Relaxed crystal structures

Cu2CoO3 (Pmmn), relaxed in PBE+U:
{"group": "Pmmn", "origin": 2, "cell": {"a": 9.696, "b": 3.956, "c": 3.355}, "sites": [["Co", "2a", 0.25, 0.25, 0.334], ["Cu", "4f", 0.0852, 0.75, 0.8301], ["O", "2b", 0.25, 0.75, 0.5133], ["O", "4f", 0.0931, 0.25, 0.8998]]}

Cu5Co2O7 (C2/m), relaxed in r2SCAN+U:
{"group": "C2/m", "cell": {"a": 22.431, "b": 3.932, "c": 3.249, "beta": 95.4}, "sites": [["Cu", "2a", 0, 0, 0], ["Cu", "4i", 0.5723, 0, 0.7066], ["Cu", "4i", 0.7137, 0, 0.7995], ["Co", "4i", 0.1433, 0, 0.2668], ["O", "2b", 0, 0.5, 0], ["O", "4i", 0.0764, 0, 0.7741], ["O", "4i", 0.6431, 0, 0.4213], ["O", "4i", 0.2107, 0, 0.8576]]}
